Relaxed structures: BiI3 on MoSe2

In the stack, the two sheets are strained by up to about 3% to share a cell.

The stack (Bi6I18Mo16Se32), relaxed in r2SCAN+rVV10:
72
Lattice="13.1707 0 0 -6.5854 11.4062 0 0 0 24.5918" pbc="T T F"
Se -0.001 1.901 6.997
Se 3.29 1.9 6.989
Se 6.586 1.9 6.988
Se 9.88 1.9 6.993
Se -1.645 4.752 6.998
Se 1.644 4.753 6.995
Se 4.939 4.754 6.988
Se 8.234 4.754 6.991
Se -3.292 7.605 6.998
Se 0 7.604 6.999
Se 3.292 7.606 6.996
Se 6.586 7.606 6.993
Se -4.939 10.455 6.997
Se -1.647 10.454 6.995
Se 1.648 10.454 6.996
Se 4.939 10.456 6.997
Mo 4.939 2.852 8.646
Mo 0 0 8.663
Mo 3.293 0 8.658
Mo 6.586 0 8.656
Mo 9.878 0 8.662
Mo -1.647 2.851 8.663
Mo 1.646 2.852 8.658
Mo 8.232 2.852 8.652
Mo -3.293 5.703 8.662
Mo 0 5.703 8.665
Mo 3.293 5.703 8.656
Mo 6.586 5.703 8.652
Mo -4.939 8.554 8.663
Mo -1.646 8.555 8.665
Mo 1.647 8.555 8.664
Mo 4.939 8.555 8.662
Se 0.002 1.902 10.33
Se 3.298 1.904 10.314
Se 6.583 1.907 10.31
Se 9.872 1.903 10.323
Se 4.943 4.747 10.31
Se 8.226 4.749 10.318
Se -1.648 4.751 10.331
Se 1.653 4.751 10.324
Se -3.295 7.603 10.331
Se 0.001 7.604 10.334
Se 3.295 7.6 10.327
Se 6.584 7.597 10.323
Se -4.937 10.457 10.33
Se -1.645 10.462 10.325
Se 1.644 10.459 10.327
Se 4.939 10.456 10.331
I 6.899 1.389 13.984
I 2.534 1.454 13.989
I 11.255 1.456 13.979
I 0.305 5.198 13.976
I 4.661 5.267 13.985
I 9.132 5.263 13.977
I 6.897 9.005 13.979
I -1.923 9.058 13.976
I 2.542 9.063 13.974
Bi 4.7 0.167 15.786
Bi 9.091 0.169 15.784
Bi -1.885 3.974 15.783
Bi 2.502 3.973 15.786
Bi -4.079 7.774 15.783
Bi 4.7 7.775 15.784
I 0.31 2.747 17.587
I 4.663 2.683 17.586
I 9.127 2.683 17.586
I -1.922 6.485 17.587
I 2.542 6.485 17.586
I 6.895 6.55 17.587
I -4.043 10.288 17.587
I 4.664 10.288 17.588
I 0.31 10.352 17.587
